Relaxed point defects in AgHg2GaS4 (I-42m)

Each is one defect in a periodic cell, named by the atoms that it adds and removes. Nearby atoms may have rearranged, and its site needn't be the most stable one. Unless it was free, the lattice is the bulk crystal's, which may come from another functional.

One interstitial Cl atom (Ag6ClGa6Hg12S24, charge -1), loosely relaxed in r2SCAN:
49
Lattice="2.9203 -8.7608 -5.5644 2.9203 8.7608 -5.5644 8.7608 -2.9203 5.5644" pbc="T T T"
Hg 5.884 -3.028 -8.356
Hg 8.725 -0.233 -8.07
S 10.554 -1.416 -6.86
S 4.573 -1.341 -6.857
S 4.467 4.479 -6.813
S 7.244 -4.515 -6.736
S 7.211 1.335 -6.733
Ag 8.837 -2.823 -5.586
Ag 2.94 2.852 -5.583
Ga 5.816 5.838 -5.563
Ag 3.136 -8.609 -5.495
Ga 5.772 -5.783 -5.488
Ga 5.853 -0.014 -5.501
Ag 8.762 2.927 -5.417
S 4.438 -4.377 -4.291
S 10.45 -4.385 -4.345
S 7.22 -1.365 -4.252
S 13.177 -1.273 -4.267
S 10.438 1.24 -4.343
S 7.084 4.517 -4.282
S 4.484 1.312 -4.249
S 4.514 7.192 -4.243
S 6.842 -7.028 -3.946
Hg 8.93 -5.843 -2.89
Hg 11.83 -2.879 -2.853
Hg 6.008 -3.048 -2.752
Hg 2.807 -0.013 -2.818
Hg 11.552 2.877 -2.758
Hg 8.889 5.533 -2.805
Hg 3.016 -5.777 -2.678
Hg 8.718 -0.096 -2.578
Hg 5.774 2.735 -2.574
S 8.183 2.28 -2.225
S 10.249 -7.45 -1.364
S 4.194 -1.696 -1.419
S 7.479 -4.416 -1.259
S 10.137 -1.672 -1.266
S 1.623 1.674 -1.331
S 10.362 4.388 -1.085
Ag 11.698 -5.808 -0.115
Ga 8.782 2.878 -0.059
Ga 8.913 -8.734 -0.041
Ga 8.795 -3.05 0.012
Ag 4.811 0.006 0.104
Cl 6.997 1.247 0.435
S 7.39 -1.793 1.208
S 10.187 1.551 1.236
S 10.137 -4.387 1.261
Hg 8.698 -0.129 2.557

One interstitial Cl atom (Ag6ClGa6Hg12S24, charge +1), loosely relaxed in r2SCAN:
49
Lattice="2.9203 -8.7608 -5.5644 2.9203 8.7608 -5.5644 8.7608 -2.9203 5.5644" pbc="T T T"
Hg 5.605 -2.876 -8.305
Hg 8.895 -0.767 -8.224
S 7.179 -4.407 -6.991
S 4.477 4.388 -6.882
S 4.28 -1.363 -6.773
S 10.512 -1.709 -6.706
Cl 6.522 1.393 -6.554
Ga 5.828 -5.626 -5.662
Ga 5.826 5.685 -5.574
Ag 8.57 -2.914 -5.538
Ga 11.611 -0.08 -5.547
Ag 2.93 2.939 -5.488
Ag 2.913 8.658 -5.495
Ga 5.476 -0.122 -5.296
S 7.259 4.286 -4.463
S 4.56 -4.18 -4.408
S 7.26 -6.777 -4.265
S 10.381 -4.343 -4.291
S 7.099 -1.307 -4.251
S 13.064 -1.347 -4.289
S 10.224 1.197 -4.267
S 4.435 6.991 -4.313
S 4.233 1.282 -4.046
Hg 2.82 -5.447 -3.232
Hg 8.849 5.547 -2.958
Hg 5.831 2.925 -2.904
S 5.774 -7.048 -2.821
Hg 11.557 2.766 -2.774
Hg 11.658 -2.71 -2.685
Hg 9.049 -5.535 -2.598
Hg 5.837 -2.826 -2.609
Hg 8.55 0.051 -2.632
Hg 2.69 -0.057 -2.511
S 9.994 -7.456 -1.246
S 7.442 -4.167 -1.199
S 10.044 -1.464 -1.192
S 7.24 1.633 -1.158
S 10.12 4.191 -1.229
S 4.206 -1.567 -1.127
S 1.477 1.666 -1.088
Ag 6.093 -6.12 -0.324
Ag 11.384 -5.778 0.035
Ga 8.693 2.935 0.045
Ga 8.736 -2.819 0.098
Ag 5.672 0.081 0.177
S 7.323 -1.518 1.33
S 10.012 1.549 1.289
S 9.961 -4.228 1.416
Hg 8.726 -0.014 2.845

One interstitial Cl atom (Ag6ClGa6Hg12S24, charge +3), loosely relaxed in r2SCAN:
49
Lattice="2.9203 -8.7608 -5.5644 2.9203 8.7608 -5.5644 8.7608 -2.9203 5.5644" pbc="T T T"
Ag 5.753 -0.147 -10.618
S 6.719 0.752 -8.534
Hg 5.819 -2.977 -8.302
S 10.269 -1.362 -6.916
S 4.566 4.356 -6.946
S 7.236 -4.474 -6.838
S 4.52 -1.308 -6.798
Cl 7.041 1.521 -6.27
Ga 5.839 -5.828 -5.647
Ag 2.921 -2.844 -5.562
Ag 8.72 -2.849 -5.598
Ag 3.017 2.955 -5.539
Ga 5.664 -0.083 -5.254
S 7.313 -7.099 -4.422
S 4.625 -4.332 -4.393
S 12.801 -1.377 -4.362
S 4.551 6.972 -4.37
S 10.35 -4.397 -4.321
S 7.201 4.458 -4.26
S 7.22 -1.353 -4.224
S 10.35 1.333 -4.244
S 4.365 1.328 -4.088
Hg 2.757 -5.548 -3.352
Hg 6.188 -8.849 -3.069
Hg 8.875 -5.804 -2.823
Hg 8.831 5.775 -2.767
Hg 5.942 -2.906 -2.657
Hg 8.786 0.008 -2.747
Hg 5.876 2.874 -2.727
Hg 11.7 2.922 -2.69
Hg 11.539 -2.939 -2.599
Hg 2.737 -0.013 -2.611
S 10.106 -7.386 -1.256
S 7.504 -4.269 -1.258
S 4.303 -1.576 -1.261
S 10.115 -1.492 -1.15
S 7.476 1.6 -1.206
S 10.204 4.334 -1.163
S 1.447 1.54 -1.111
Ga 8.665 -8.716 -0.115
Ga 3 -3.063 -0.138
Ag 5.893 0.032 -0.035
Ga 8.777 -2.887 0.061
Ga 8.814 2.964 0.078
Ag 6.118 -5.615 0.286
S 10.099 -4.278 1.302
S 7.382 -1.556 1.285
S 10.125 1.555 1.301
Hg 8.778 -0.022 2.817

One interstitial Cl atom (Ag6ClGa6Hg12S24, atomic moments summing to 0.8 μB), loosely relaxed in r2SCAN:
49
Lattice="2.9203 -8.7608 -5.5644 2.9203 8.7608 -5.5644 8.7608 -2.9203 5.5644" pbc="T T T"
Hg 5.874 -2.978 -8.381
Hg 5.992 2.916 -8.18
Hg 8.681 -0.087 -8.067
S 4.551 -1.342 -6.87
S 7.219 -4.511 -6.768
S 10.476 -1.363 -6.815
S 4.48 4.447 -6.792
S 7.27 1.391 -6.576
Ag 8.803 -2.853 -5.575
Ag 3.086 -8.628 -5.487
Ga 5.802 -5.846 -5.529
Ga 5.852 -0.049 -5.505
Ag 8.851 2.95 -4.848
S 4.443 -4.478 -4.305
S 10.431 -4.392 -4.34
S 13.174 -1.25 -4.261
S 10.537 1.199 -4.254
S 4.446 1.284 -4.301
S 7.137 -1.463 -4.241
S 7.082 4.631 -4.236
S 4.535 7.227 -4.239
S 6.967 -7.149 -4.079
Hg 8.864 -5.821 -2.929
Hg 11.823 -2.869 -2.873
Hg 2.832 -0.003 -2.779
Hg 5.944 -3.179 -2.7
Hg 8.661 -0.197 -2.657
Hg 5.663 2.81 -2.714
Hg 11.701 2.914 -2.737
Hg 8.864 5.75 -2.737
S 8.128 2.228 -2.449
S 10.237 -7.409 -1.411
S 4.201 -1.689 -1.429
S 10.072 -1.706 -1.286
S 1.582 1.651 -1.343
S 10.321 4.402 -1.151
S 7.377 -4.516 -1.133
Ga 8.949 -8.723 -0.085
Ag 11.713 -5.826 -0.081
Ag 11.655 -0.111 -0.067
Ga 8.799 2.945 -0.132
Ga 8.726 -3.05 0.009
Ga 2.874 -2.884 -0.036
Cl 7.022 1.365 0.09
Ag 5.143 -0.356 0.362
S 10.131 -4.337 1.249
S 7.386 -1.682 1.22
S 10.203 1.602 1.151
Hg 8.779 -0.007 2.53

One interstitial Cl atom (Ag6ClGa6Hg12S24, charge +2, atomic moments summing to 0.7 μB), loosely relaxed in r2SCAN:
49
Lattice="2.9203 -8.7608 -5.5644 2.9203 8.7608 -5.5644 8.7608 -2.9203 5.5644" pbc="T T T"
Hg 5.591 -2.897 -8.323
Hg 8.909 -0.93 -8.246
S 7.177 -4.387 -6.995
S 4.441 4.403 -6.857
S 4.319 -1.336 -6.789
S 10.504 -1.69 -6.646
Cl 6.634 1.355 -6.589
Ga 5.82 -5.607 -5.68
Ga 5.801 5.712 -5.579
Ag 8.562 -2.935 -5.502
Ag 14.537 -2.929 -5.483
Ga 11.565 -0.028 -5.5
Ga 5.516 -0.119 -5.298
S 4.572 -4.22 -4.36
S 7.224 4.332 -4.419
S 7.306 -6.788 -4.305
S 10.355 -4.338 -4.27
S 10.153 1.306 -4.32
S 4.401 7.055 -4.334
S 7.116 -1.302 -4.231
S 13.015 -1.304 -4.247
S 4.251 1.297 -4.092
Hg 2.777 -5.403 -3.205
S 5.92 -7.105 -2.855
Hg 5.811 2.895 -2.874
Hg 8.848 5.537 -2.889
Hg 11.538 2.793 -2.774
Hg 11.651 -2.692 -2.651
Hg 5.828 -2.775 -2.603
Hg 2.687 -0.043 -2.58
Hg 8.595 0.083 -2.649
Hg 9.26 -5.617 -2.503
S 7.447 -4.238 -1.278
S 10.069 -7.527 -1.199
S 9.985 -1.498 -1.186
S 7.239 1.628 -1.156
S 10.121 4.2 -1.187
S 4.188 -1.544 -1.13
S 1.504 1.65 -1.101
Ag 5.892 -5.953 -0.393
Ag 11.472 -5.779 0.013
Ga 8.694 -2.882 0.096
Ag 11.646 -0.008 0.055
Ga 8.669 2.943 0.059
Ag 5.689 0.051 0.163
S 7.291 -1.562 1.319
S 9.996 1.546 1.284
S 9.97 -4.268 1.386
Hg 8.762 -0.092 2.787
